Relaxed structures from a DFT study of interstitial H near the interface of amorphous HfO2 on amorphous SiO2

They can include metastable forms and reference structures, such as a clean host or a free molecule. Learned potentials proposed many of the starting structures, and made any amorphous part.

A periodic cell (HHf40O150Si35, charge +1), relaxed in r2SCAN:
226
Lattice="11 0 0 0 11 0 0 0 24.3671" pbc="T T T"
O 7.065 3.648 0.107
Hf 8.04 7.35 0.125
Si 8.046 2.338 0.178
Hf 3.272 10.709 0.269
O 0.808 8.597 0.49
O 1.187 3.269 0.575
O 7.09 1.196 0.906
Hf 4.345 7.562 0.934
O 9.36 2.785 1.063
Hf 10.612 4.653 1.131
Hf 10.804 10.202 1.247
O 1.546 0.224 1.332
O 8.731 5.742 1.333
O 6.261 8.025 1.257
O 9.061 8.66 1.435
Hf 7.337 10.075 1.514
O 3.963 0.829 1.879
O 3.416 9.236 1.899
O 9.149 0.146 1.995
Hf 2.251 2.12 2.071
O 0.591 5.943 2.332
O 4.216 3.288 2.402
O 3.417 6.679 2.494
Hf 5.696 1.896 2.623
O 7.429 2.922 2.921
O 5.862 10.775 2.895
O 0.308 1.722 3.039
Hf 7.838 4.906 3.009
O 0.234 9.082 2.992
Hf 9.326 1.904 3.104
O 9.819 4.159 3.213
Hf 1.674 7.625 3.275
O 1.844 3.707 3.367
O 7.655 9.229 3.365
O 5.892 5.41 3.452
Hf 9.39 8.265 3.511
Hf 3.708 10.457 3.52
Hf 3.847 4.927 3.57
O 2.61 1.068 3.959
O 8.248 6.629 4.06
O 8.274 0.608 4.386
Hf 0.366 5.036 4.352
O 2.76 8.798 4.512
O 5.46 1.689 4.592
O 2.194 6.028 4.643
O 10.913 7.101 4.559
Hf 6.696 10.197 4.848
Hf 1.158 2.039 5.009
O 10.01 2.384 5.205
O 4.703 10.24 5.215
O 3.943 3.921 5.329
O 7.562 4.413 5.281
Hf 6.56 6.297 5.37
O 6.173 8.262 5.359
O 9.329 8.984 5.447
O 4.54 6.338 5.608
O 0.339 0.216 5.667
O 1.3 3.917 5.809
Hf 9.269 0.383 6.116
O 10.138 5.283 6.07
Hf 4.183 8.411 6.148
Hf 4.523 2.206 6.269
Hf 8.936 3.665 6.469
Hf 9.889 7.285 6.457
O 2.509 1.687 6.615
Hf 2.816 5.223 6.59
O 7.373 10.648 6.714
O 7.913 6.672 6.957
O 8.421 1.847 7.18
O 0.584 8.071 7.218
O 2.904 9.818 7.232
Hf 0.955 10.089 7.167
O 4.961 0.608 7.499
O 3.214 7.067 7.524
O 5.999 2.898 7.551
O 9.932 10.347 7.778
O 5.137 8.78 7.909
O 3.46 3.755 7.964
O 1.276 5.533 7.997
O 0.076 2.982 8.053
Hf 6.836 0.959 8.228
O 8.802 4.271 8.412
O 5.648 5.758 8.364
Hf 1.896 2.262 8.487
O 1.098 0.382 8.703
Hf 7.703 6.033 8.906
Hf 1.744 7.375 8.937
Hf 4.034 10.441 8.906
O 9.73 6.617 8.986
Hf 10.791 4.642 9.118
Hf 5.194 3.905 9.181
Hf 4.847 7.447 9.353
O 3.457 1.402 9.524
O 3.166 8.709 9.619
O 6.092 10.476 9.587
O 8.494 1.057 9.655
O 0.441 8.893 9.7
Hf 10.22 10.751 9.737
O 6.908 7.625 9.805
O 6.035 2.179 10.064
O 3.348 6.199 10.089
O 6.955 4.561 10.174
O 1.42 3.571 10.282
O 0.816 6.137 10.466
Hf 8.048 2.865 10.559
O 9.063 9.296 10.654
O 9.866 3.748 10.838
Hf 10.308 7.611 10.825
O 4.041 3.808 10.965
Hf 7.062 9.389 10.96
O 10.935 0.962 11.088
O 5.094 8.419 11.314
Hf 4.236 1.778 11.426
Hf 2.448 5.02 11.385
O 3.909 10.721 11.36
O 8.827 6.601 11.781
Hf 0.254 2.667 11.886
Si 4.198 9.414 12.238
O 7.272 10.868 12.222
O 2.41 2.053 12.357
O 7.983 2.384 12.432
O 0.34 7.747 12.496
O 5.498 1.698 12.924
O 1.043 4.422 12.997
H 3.151 7.108 13.008
O 7.185 8.195 12.958
O 2.917 8.686 12.987
Si 7.038 1.216 13.072
O 3.434 6.153 13.152
Si 8.3 7.006 13.231
O 5.165 9.771 13.518
Si 1.862 1.489 13.816
O 0.333 1.966 13.769
O 1.985 10.9 13.812
O 7.638 5.806 14.079
Si 10.999 7.597 14.054
O 9.392 7.731 14.191
Si 6.195 8.726 14.187
O 9.662 4.213 14.264
Si 2.208 9.415 14.314
Si 0.252 4.621 14.457
O 7.456 0.964 14.613
O 4.996 4.641 14.629
Si 4.361 6.122 14.551
O 5.394 7.371 14.566
O 0.447 6.203 14.712
O 0.833 8.755 14.801
O 2.81 2.114 14.935
Si 8.379 4.783 15.109
O 7.152 9.422 15.281
O 3.242 9.346 15.531
O 7.206 3.814 15.706
Si 7.781 10.882 15.746
O 0.73 3.924 15.83
O 3.478 6.333 15.891
Si 5.601 3.896 15.974
O 9.357 10.946 16.15
O 4.971 2.431 16.268
Si 3.418 1.986 16.424
O 9.06 5.537 16.36
O 0.4 1.465 16.849
O 3.117 0.522 17.01
Si 3.425 9.945 17.016
O 7.077 0.26 17.142
Si 0.947 2.988 17.131
O 5.095 4.797 17.244
Si 4.208 6.164 17.346
Si 10.091 0.674 17.414
O 2.553 2.978 17.371
O 4.959 9.86 17.381
O 5.293 7.324 17.621
Si 8.954 5.743 17.953
O 2.557 9.059 18.035
O 9.222 1.821 18.191
Si 6.238 10.362 18.166
O 7.651 6.567 18.288
O 0.211 3.494 18.488
O 3.088 6.409 18.483
O 10.245 6.556 18.464
O 10.415 10.568 18.556
O 8.75 4.336 18.704
Si 6.464 7.5 18.724
O 6.994 9.022 18.667
Si 9.724 3.11 19.044
Si 2.649 7.86 19.125
O 5.928 0.258 19.46
O 1.207 7.684 19.753
Si 10.675 7.247 19.856
Si 9.894 10.205 20.055
O 5.957 7.055 20.195
O 9.83 8.596 20.183
O 3.694 8.335 20.281
O 8.426 10.81 20.349
Si 6.996 0.5 20.644
O 9.657 2.868 20.656
O 7.177 2.087 20.8
O 10.462 6.169 21.056
O 10.927 10.866 21.123
Si 4.756 7.502 21.188
Si 8.347 2.84 21.619
O 3.945 6.232 21.771
O 7.804 4.305 22.026
O 6.351 10.908 21.988
O 5.435 8.441 22.337
O 1.05 7.482 22.534
Si 0.43 0.28 22.593
O 0.976 1.825 22.607
Si 10.672 6.565 22.619
O 5.205 4.165 22.726
O 2.597 4.063 22.798
Si 3.88 5.084 22.929
O 1.741 10.24 22.945
O 8.566 2.028 23.026
Si 6.133 9.73 23.037
O 9.43 7.433 23.131
Si 6.693 4.593 23.183
Si 1.941 2.769 23.53
Si 1.629 8.615 23.489
O 6.755 6.13 23.596
O 10.828 5.332 23.665
O 7.509 9.359 23.825
O 10.417 10.928 23.773
O 3.206 8.56 23.857
O 3.044 1.759 24.168
O 3.93 5.861 24.342
O 5.221 10.294 24.262

A periodic cell (HHf40O150Si35, charge +1), relaxed in r2SCAN:
226
Lattice="11 0 0 0 11 0 0 0 24.3671" pbc="T T T"
O 7.044 3.705 0.076
Si 7.997 2.384 0.186
Hf 8.037 7.367 0.151
Hf 3.307 10.769 0.227
O 0.8 8.716 0.544
O 1.203 3.282 0.567
O 7.026 1.267 0.924
Hf 4.333 7.61 0.905
O 9.314 2.812 1.078
Hf 10.604 4.631 1.153
O 6.247 8.026 1.226
O 1.614 0.274 1.274
Hf 10.81 10.365 1.339
O 9.046 8.725 1.403
O 8.72 5.838 1.48
Hf 7.27 10.101 1.481
O 3.978 0.899 1.869
O 3.43 9.287 1.874
O 9.032 0.157 1.976
Hf 2.224 2.115 2.07
O 0.651 5.892 2.292
O 4.174 3.385 2.509
O 3.444 6.715 2.478
Hf 5.658 1.964 2.686
O 0.189 1.477 2.945
O 5.834 10.805 2.921
O 7.381 3.021 2.967
O 0.207 9.136 2.993
Hf 9.252 1.899 3.1
O 9.822 4.142 3.23
Hf 7.9 4.977 3.189
Hf 1.637 7.642 3.221
O 7.551 9.155 3.304
O 1.567 3.512 3.412
Hf 9.342 8.291 3.419
Hf 3.72 10.47 3.498
O 5.974 5.507 3.615
Hf 3.997 5.082 3.661
O 2.555 1.029 3.927
Hf 0.39 5.006 4.338
O 8.339 6.671 4.32
O 8.185 0.606 4.359
O 10.918 7.114 4.423
O 2.75 8.777 4.472
O 5.376 1.705 4.627
O 2.196 6.001 4.603
Hf 6.673 10.122 4.841
Hf 1.121 2.001 4.982
O 9.994 2.343 5.181
O 4.684 10.195 5.217
O 3.888 3.898 5.324
O 9.284 9.097 5.321
O 7.634 4.426 5.434
O 6.154 8.193 5.433
O 4.491 6.301 5.575
O 0.288 0.179 5.663
Hf 6.552 6.241 5.658
O 1.277 3.89 5.831
O 10.177 5.305 6.045
Hf 9.207 0.356 6.072
Hf 4.13 8.378 6.117
Hf 9.833 7.311 6.235
Hf 4.463 2.211 6.325
O 2.438 1.648 6.609
Hf 9.067 3.63 6.563
Hf 2.765 5.171 6.583
O 7.305 10.656 6.695
O 8.039 6.788 7.059
O 0.473 8.053 7.137
O 8.384 1.838 7.163
Hf 0.84 10.095 7.2
O 2.787 9.721 7.333
O 4.891 0.572 7.525
O 3.172 7.034 7.463
O 5.928 2.893 7.595
O 9.823 10.324 7.759
O 3.431 3.7 7.943
O 5.089 8.755 7.886
O 0.019 3.044 8.027
O 1.264 5.522 8.03
O 5.821 5.769 8.1
Hf 6.777 0.977 8.217
Hf 1.844 2.251 8.482
O 8.8 4.242 8.498
O 0.923 0.452 8.682
Hf 1.677 7.428 8.791
Hf 7.785 6.039 8.95
Hf 4.018 10.35 8.922
Hf 5.127 4.014 9.223
Hf 10.828 4.641 9.221
O 9.789 6.513 9.23
Hf 4.899 7.381 9.321
O 3.345 1.286 9.511
O 0.418 8.947 9.606
O 6.09 10.448 9.571
O 8.442 1.107 9.651
O 3.188 8.511 9.669
Hf 10.121 10.799 9.724
O 6.933 7.612 9.807
O 3.78 5.802 9.923
O 5.981 2.2 10.059
O 6.884 4.625 10.204
O 1.414 3.562 10.28
Hf 8.012 2.916 10.549
O 1.063 6.279 10.493
O 9.058 9.298 10.683
O 9.866 3.717 10.899
Hf 10.391 7.678 10.879
O 4.015 3.65 11.017
Hf 7.045 9.373 10.967
O 10.861 0.924 11.128
O 5.128 8.333 11.309
O 3.92 10.602 11.303
Hf 4.242 1.672 11.364
Hf 2.577 5.059 11.393
Hf 0.299 2.627 11.89
O 8.944 6.625 11.874
Si 4.177 9.301 12.217
O 7.18 10.919 12.168
O 2.414 1.91 12.326
O 7.894 2.436 12.428
O 0.33 7.892 12.57
O 5.436 1.774 12.977
O 1.073 4.373 12.974
O 3.551 5.855 12.99
O 7.255 8.205 12.992
O 2.915 8.664 13.015
Si 6.976 1.244 13.056
Si 8.377 7.028 13.303
O 5.171 9.718 13.473
Si 1.903 1.45 13.824
O 0.374 1.928 13.781
H 5.122 3.921 13.816
O 2.061 10.881 14.003
O 7.687 5.809 14.129
Si 0.046 7.62 14.122
Si 6.183 8.683 14.165
O 9.696 4.183 14.257
O 9.435 7.735 14.314
Si 0.295 4.594 14.424
Si 4.301 6.113 14.354
Si 2.294 9.353 14.366
O 5.405 7.281 14.46
O 7.424 0.933 14.582
O 5.057 4.515 14.594
O 0.485 6.176 14.67
O 2.865 2.198 14.881
O 0.924 8.712 14.916
Si 8.445 4.763 15.122
O 7.066 9.392 15.315
O 3.368 9.234 15.571
O 7.255 3.775 15.717
O 0.751 3.911 15.816
O 3.504 6.207 15.751
Si 7.678 10.87 15.752
Si 5.685 3.816 16.078
O 9.23 10.93 16.233
O 4.971 2.404 16.326
Si 3.391 1.974 16.39
O 9.126 5.464 16.396
O 0.324 1.461 16.841
O 3.068 0.485 16.872
Si 3.358 9.915 17.036
O 6.862 0.298 17.072
Si 0.911 2.97 17.118
O 5.131 4.831 17.189
Si 4.229 6.208 17.218
Si 10.028 0.675 17.446
O 2.521 2.921 17.372
O 5.331 7.357 17.444
O 4.788 9.851 17.695
Si 8.948 5.734 17.975
O 2.375 9.068 17.99
O 9.167 1.827 18.228
O 7.629 6.569 18.2
Si 6.18 10.392 18.203
O 3.111 6.469 18.345
O 0.174 3.498 18.466
O 10.215 6.558 18.509
Si 6.459 7.541 18.605
O 7.024 9.055 18.56
O 10.396 10.591 18.593
O 8.716 4.345 18.754
Si 9.703 3.117 19.066
Si 2.61 7.868 19.063
O 5.967 0.284 19.509
O 1.232 7.568 19.774
Si 10.68 7.229 19.899
O 5.914 7.115 20.069
Si 9.904 10.216 20.099
O 3.668 8.375 20.189
O 9.887 8.606 20.221
O 8.423 10.778 20.407
Si 7.025 0.529 20.691
O 9.686 2.886 20.679
O 7.219 2.116 20.794
O 10.457 6.166 21.105
Si 4.739 7.557 21.101
O 10.915 10.907 21.161
Si 8.368 2.874 21.636
O 3.945 6.284 21.701
O 7.818 4.344 22.006
O 6.35 10.986 22.04
O 5.423 8.508 22.237
Si 0.427 0.34 22.625
O 0.984 1.88 22.597
O 1.028 7.514 22.604
O 5.207 4.229 22.666
Si 10.657 6.587 22.664
O 2.594 4.122 22.774
Si 3.88 5.146 22.875
O 1.731 10.291 22.948
O 8.551 2.062 23.044
Si 6.14 9.742 23.015
Si 6.692 4.643 23.148
O 9.418 7.463 23.15
Si 1.967 2.813 23.51
Si 1.597 8.682 23.532
O 6.77 6.177 23.558
O 10.777 5.343 23.702
O 10.433 0.025 23.83
O 3.192 8.619 23.84
O 7.509 9.354 23.793
O 3.092 1.803 24.103
O 3.932 5.928 24.282
O 5.26 10.271 24.288

A periodic cell (HHf40O150Si35, charge -1), relaxed in r2SCAN:
226
Lattice="11 0 0 0 11 0 0 0 24.3671" pbc="T T T"
O 7.04 3.682 0.067
Si 8.004 2.365 0.176
Hf 8.046 7.349 0.17
Hf 3.336 10.762 0.207
O 1.239 3.259 0.556
O 0.834 8.741 0.613
O 7.03 1.24 0.88
Hf 4.349 7.598 0.892
O 9.315 2.782 1.075
Hf 10.593 4.587 1.142
O 6.261 8.014 1.234
O 1.673 0.277 1.264
O 9.036 8.707 1.41
Hf 10.841 10.443 1.434
O 8.721 5.793 1.457
Hf 7.265 10.083 1.477
O 4.003 0.895 1.85
O 3.482 9.286 1.857
O 8.997 0.137 2.009
Hf 2.252 2.111 2.073
O 0.637 5.863 2.257
O 3.445 6.705 2.447
O 4.14 3.376 2.505
Hf 5.649 1.961 2.683
O 0.152 1.365 2.865
O 5.867 10.813 2.914
O 7.38 2.993 2.958
O 0.205 9.15 3.016
Hf 9.233 1.872 3.128
O 9.809 4.101 3.213
Hf 7.891 4.97 3.198
Hf 1.637 7.634 3.189
O 7.544 9.137 3.313
O 1.493 3.447 3.393
Hf 9.339 8.289 3.424
Hf 3.745 10.459 3.485
O 5.972 5.489 3.6
Hf 3.998 5.094 3.68
O 2.554 1.014 3.921
Hf 0.371 4.992 4.299
O 8.366 6.653 4.279
O 8.192 0.595 4.411
O 10.94 7.112 4.392
O 2.752 8.762 4.431
O 5.319 1.695 4.599
O 2.183 5.978 4.552
Hf 6.705 10.092 4.869
Hf 1.118 1.983 4.994
O 9.987 2.3 5.17
O 4.722 10.138 5.17
O 3.812 3.871 5.299
O 9.306 9.079 5.328
O 7.626 4.412 5.405
O 4.477 6.266 5.534
O 6.184 8.155 5.47
O 0.277 0.155 5.568
Hf 6.538 6.204 5.724
O 1.222 3.885 5.803
O 10.151 5.285 5.964
Hf 9.212 0.351 6.146
Hf 4.155 8.333 6.125
Hf 9.887 7.291 6.214
Hf 4.397 2.184 6.313
Hf 9.056 3.61 6.545
O 2.369 1.641 6.632
Hf 2.69 5.132 6.594
O 7.341 10.641 6.719
O 8.085 6.865 7.011
Hf 0.956 10.015 7.008
O 2.892 9.711 7.099
O 0.515 8.009 7.153
O 8.444 1.819 7.313
O 3.087 7.01 7.406
O 4.907 0.552 7.451
O 5.873 2.916 7.49
O 10.033 10.296 7.724
O 3.36 3.682 7.934
O 5.839 5.823 7.93
O 5.066 8.77 7.925
O 10.98 2.942 8.016
O 1.166 5.452 8.035
Hf 6.745 0.984 8.279
O 8.797 4.4 8.324
Hf 1.756 2.15 8.605
O 1.312 0.149 8.651
Hf 3.84 10.393 8.834
Hf 7.816 6.139 8.892
Hf 1.683 7.285 8.894
Hf 5.147 4.069 9.075
Hf 10.726 4.558 9.248
O 9.769 6.478 9.346
Hf 4.886 7.429 9.401
O 8.216 0.011 9.508
O 3.466 1.373 9.497
O 3.159 8.546 9.611
O 6.989 7.788 9.653
O 0.465 8.741 9.706
Hf 10.254 10.466 9.709
O 5.732 10.753 9.725
O 6.276 2.424 9.937
O 3.664 5.85 9.876
O 6.718 4.958 10.171
O 1.226 3.43 10.317
O 1.044 6.107 10.562
Hf 7.224 9.6 10.629
O 10.87 1.038 10.707
O 9.478 3.836 10.847
O 9.224 9.095 10.846
O 4.118 3.607 10.854
Hf 10.429 7.486 11.096
O 5.192 8.413 11.238
Hf 4.45 1.585 11.267
Hf 7.509 3.443 11.334
Hf 2.538 4.833 11.401
O 3.812 10.624 11.438
Hf 10.697 2.52 11.94
O 9.159 6.425 12.217
Si 4.267 9.313 12.24
O 7.49 10.58 12.302
O 2.871 1.962 12.423
O 8.692 1.961 12.408
O 6.178 1.867 12.453
O 0.484 7.958 12.659
O 0.871 4.174 12.885
O 7.072 4.455 12.94
Si 7.476 1.009 12.983
O 3.357 5.792 12.957
O 7.335 7.935 13.143
O 3.085 8.583 13.098
H 6.2 4.411 13.371
O 0.465 1.647 13.544
O 5.309 9.705 13.453
Si 8.498 6.891 13.622
Si 2.044 1.403 13.7
O 2.231 10.832 13.956
Si 6.22 8.56 14.141
O 9.593 4.173 14.205
Si 0.17 7.63 14.195
Si 4.179 6.052 14.315
Si 0.202 4.548 14.352
O 5.305 7.233 14.393
Si 2.458 9.326 14.412
O 9.582 7.828 14.461
O 7.523 0.849 14.584
O 4.92 4.605 14.576
O 0.521 6.104 14.594
O 2.735 2.184 14.932
Si 8.372 4.981 15.011
O 1.125 8.641 15.017
O 7.051 9.292 15.345
O 0.637 3.801 15.718
O 7.143 4.073 15.69
O 3.35 6.335 15.7
O 3.504 9.326 15.658
Si 7.634 10.765 15.77
Si 5.541 4.006 15.967
O 4.922 2.537 16.294
Si 3.369 2.055 16.395
O 9.179 5.434 16.38
O 9.15 10.827 16.361
O 0.256 1.412 16.863
O 6.697 0.26 16.986
O 3.138 0.568 16.951
Si 0.833 2.942 17.061
Si 4.115 6.308 17.139
Si 3.354 9.993 17.116
O 4.969 4.92 17.191
O 2.431 2.962 17.367
O 5.252 7.443 17.356
Si 9.973 0.639 17.501
Si 8.88 5.728 17.923
O 2.278 9.172 18.005
O 4.678 9.864 17.974
O 7.539 6.563 18.08
Si 6.138 10.409 18.221
O 9.095 1.801 18.255
O 3.034 6.586 18.309
O 0.079 3.511 18.389
O 10.101 6.576 18.542
Si 6.393 7.565 18.504
O 7.01 9.07 18.518
O 8.631 4.358 18.748
O 10.382 10.595 18.673
Si 9.63 3.133 19.028
Si 2.525 7.952 19.053
O 6.039 0.358 19.497
O 1.143 7.634 19.756
Si 10.609 7.237 19.911
O 5.835 7.155 19.974
O 3.565 8.4 20.229
Si 9.882 10.207 20.166
O 9.806 8.599 20.286
O 8.425 10.806 20.495
Si 7.03 0.566 20.726
O 9.672 2.917 20.65
O 7.203 2.154 20.849
O 10.465 6.159 21.117
Si 4.694 7.573 21.051
O 10.908 10.87 21.228
Si 8.386 2.908 21.642
O 3.948 6.275 21.668
O 7.843 4.377 22.029
O 6.315 10.992 22.044
O 5.419 8.502 22.19
O 0.988 1.869 22.603
O 5.218 4.23 22.648
Si 0.427 0.331 22.677
Si 10.664 6.562 22.677
O 1.023 7.505 22.658
O 2.607 4.109 22.75
Si 3.887 5.145 22.847
O 8.592 2.08 23.037
Si 6.146 9.717 22.993
O 1.729 10.281 22.982
Si 6.694 4.644 23.157
O 9.422 7.429 23.167
Si 1.995 2.797 23.497
O 6.748 6.174 23.586
Si 1.594 8.676 23.582
O 10.782 5.298 23.688
O 3.198 8.606 23.837
O 7.515 9.323 23.763
O 10.448 0.043 23.899
O 3.137 1.782 24.043
O 3.929 5.923 24.254
O 5.279 10.226 24.284

A periodic cell (HHf40O150Si35, charge +1), relaxed in HSE06:
226
Lattice="11 0 0 0 11 0 0 0 24.3671" pbc="T T T"
O 7.028 3.694 0.059
Hf 8.034 7.367 0.136
Si 7.986 2.384 0.176
Hf 3.316 10.77 0.232
O 0.802 8.729 0.543
O 1.187 3.282 0.561
O 7.03 1.272 0.936
Hf 4.332 7.604 0.898
O 9.298 2.821 1.071
Hf 10.593 4.637 1.141
O 6.242 8.028 1.209
O 1.629 0.265 1.291
Hf 10.818 10.373 1.338
O 9.031 8.725 1.399
O 8.718 5.843 1.489
Hf 7.267 10.101 1.476
O 3.982 0.907 1.876
O 3.46 9.296 1.866
O 9.033 0.151 1.971
Hf 2.225 2.114 2.061
O 0.649 5.881 2.294
O 4.173 3.392 2.526
O 3.438 6.714 2.474
Hf 5.651 1.967 2.703
O 0.176 1.462 2.941
O 5.832 10.813 2.929
O 7.375 3.026 2.973
O 0.199 9.124 2.983
Hf 9.241 1.894 3.086
O 9.817 4.137 3.222
Hf 7.903 4.974 3.193
Hf 1.626 7.631 3.219
O 7.54 9.156 3.297
O 1.551 3.496 3.409
Hf 9.332 8.298 3.409
Hf 3.714 10.471 3.493
O 5.978 5.515 3.622
Hf 4.001 5.092 3.667
O 2.544 1.028 3.918
Hf 0.388 4.996 4.323
O 8.333 6.68 4.322
O 8.178 0.605 4.352
O 10.91 7.109 4.408
O 2.75 8.771 4.457
O 5.356 1.71 4.642
O 2.192 5.994 4.6
Hf 6.665 10.122 4.833
Hf 1.111 1.991 4.968
O 9.984 2.339 5.175
O 4.675 10.185 5.21
O 3.894 3.912 5.338
O 9.278 9.096 5.313
O 7.637 4.437 5.434
O 6.144 8.199 5.443
O 4.488 6.31 5.569
Hf 6.554 6.251 5.643
O 0.278 0.184 5.686
O 1.274 3.883 5.822
O 10.176 5.303 6.023
Hf 9.196 0.366 6.065
Hf 4.117 8.376 6.109
Hf 9.823 7.305 6.21
Hf 4.451 2.223 6.344
O 2.43 1.656 6.607
Hf 9.072 3.634 6.563
Hf 2.753 5.17 6.577
O 7.294 10.672 6.686
O 8.04 6.779 7.056
O 0.447 8.057 7.132
O 8.369 1.849 7.152
Hf 0.81 10.099 7.228
O 2.758 9.708 7.342
O 4.874 0.573 7.538
O 3.161 7.026 7.459
O 5.91 2.881 7.644
O 9.8 10.349 7.764
O 3.42 3.699 7.947
O 5.067 8.753 7.889
O 0.002 3.067 8.02
O 1.249 5.529 8.027
O 5.811 5.773 8.121
Hf 6.772 0.966 8.212
Hf 1.808 2.277 8.46
O 8.803 4.26 8.492
O 0.895 0.48 8.693
Hf 1.663 7.433 8.777
Hf 7.785 6.039 8.943
Hf 4.021 10.316 8.905
Hf 10.824 4.659 9.237
Hf 5.101 4.035 9.252
O 9.782 6.514 9.263
Hf 4.892 7.368 9.329
O 3.308 1.28 9.514
O 8.413 1.137 9.645
O 0.411 8.964 9.589
O 6.095 10.439 9.567
O 3.181 8.494 9.666
Hf 10.1 10.817 9.732
O 6.926 7.613 9.801
O 3.808 5.783 9.947
O 5.932 2.199 10.128
O 6.881 4.616 10.19
O 1.391 3.564 10.274
O 1.07 6.294 10.49
Hf 7.99 2.925 10.561
O 9.053 9.304 10.676
O 9.841 3.711 10.899
Hf 10.406 7.695 10.898
O 3.97 3.639 11.036
Hf 7.04 9.348 10.966
O 10.796 0.934 11.154
Hf 4.173 1.663 11.274
O 5.125 8.335 11.3
O 3.937 10.596 11.29
Hf 2.587 5.098 11.462
Hf 0.296 2.642 11.876
O 8.96 6.662 11.886
O 7.208 10.94 12.135
Si 4.188 9.302 12.221
O 2.395 1.864 12.327
O 7.834 2.462 12.45
O 0.352 7.895 12.585
O 1.041 4.371 12.963
O 3.499 5.911 13.022
O 7.266 8.233 12.979
O 2.922 8.702 13.015
Si 7.085 1.197 13.087
O 5.433 1.624 13.092
Si 8.392 7.065 13.315
O 5.205 9.741 13.443
Si 1.844 1.407 13.815
O 0.353 1.975 13.777
H 5.045 1.88 13.942
O 1.859 10.832 13.95
O 7.714 5.858 14.138
Si 0.052 7.603 14.132
Si 6.179 8.677 14.159
O 9.656 4.166 14.281
O 9.45 7.797 14.303
Si 0.254 4.564 14.422
Si 4.339 6.053 14.385
O 5.382 7.314 14.425
Si 2.268 9.354 14.364
O 7.5 0.904 14.601
O 5.084 4.619 14.61
O 0.427 6.142 14.657
O 2.893 2.046 14.855
O 0.965 8.631 14.959
Si 8.418 4.791 15.142
O 7.084 9.385 15.297
O 3.36 9.381 15.544
O 7.241 3.831 15.747
O 0.734 3.882 15.803
O 3.507 6.298 15.768
Si 7.73 10.824 15.775
Si 5.631 3.931 15.98
O 4.987 2.444 16.19
O 9.28 10.891 16.245
Si 3.434 1.99 16.382
O 9.117 5.52 16.394
O 0.368 1.437 16.838
O 3.158 0.541 16.994
Si 3.388 9.956 17.047
O 6.907 0.26 17.079
Si 0.933 2.957 17.106
O 5.063 4.789 17.236
Si 4.229 6.197 17.224
O 2.544 2.961 17.312
Si 10.075 0.653 17.45
O 5.378 7.301 17.471
O 4.839 9.796 17.638
Si 8.98 5.732 17.981
O 2.408 9.1 17.99
O 9.212 1.805 18.22
Si 6.204 10.351 18.195
O 7.675 6.548 18.309
O 3.122 6.5 18.359
O 0.22 3.456 18.474
O 10.257 6.547 18.508
Si 6.477 7.507 18.639
O 7.04 9.023 18.58
O 10.439 10.58 18.603
O 8.774 4.324 18.724
Si 9.739 3.095 19.058
Si 2.626 7.894 19.06
O 5.973 0.256 19.488
O 1.243 7.617 19.77
Si 10.703 7.237 19.891
O 5.916 7.116 20.104
Si 9.919 10.207 20.098
O 3.675 8.393 20.201
O 9.892 8.602 20.219
O 8.438 10.776 20.384
Si 7.032 0.508 20.665
O 9.683 2.87 20.672
O 7.217 2.092 20.786
O 10.487 6.178 21.102
Si 4.729 7.559 21.109
O 10.917 10.898 21.172
Si 8.362 2.857 21.622
O 3.927 6.291 21.705
O 7.808 4.324 21.99
O 6.361 10.954 22.01
O 5.407 8.495 22.265
Si 0.441 0.343 22.623
O 1.005 1.878 22.587
O 5.202 4.236 22.65
O 1.029 7.529 22.613
Si 10.663 6.6 22.659
O 2.597 4.121 22.783
Si 3.878 5.149 22.869
O 8.541 2.059 23.039
Si 6.138 9.737 23.007
O 1.742 10.298 22.953
Si 6.689 4.632 23.13
O 9.418 7.465 23.142
Si 1.964 2.818 23.514
Si 1.599 8.694 23.534
O 6.785 6.159 23.555
O 10.778 5.362 23.703
O 10.457 0.043 23.836
O 7.503 9.351 23.792
O 3.188 8.627 23.854
O 3.078 1.817 24.139
O 3.939 5.925 24.277
O 5.266 10.295 24.27
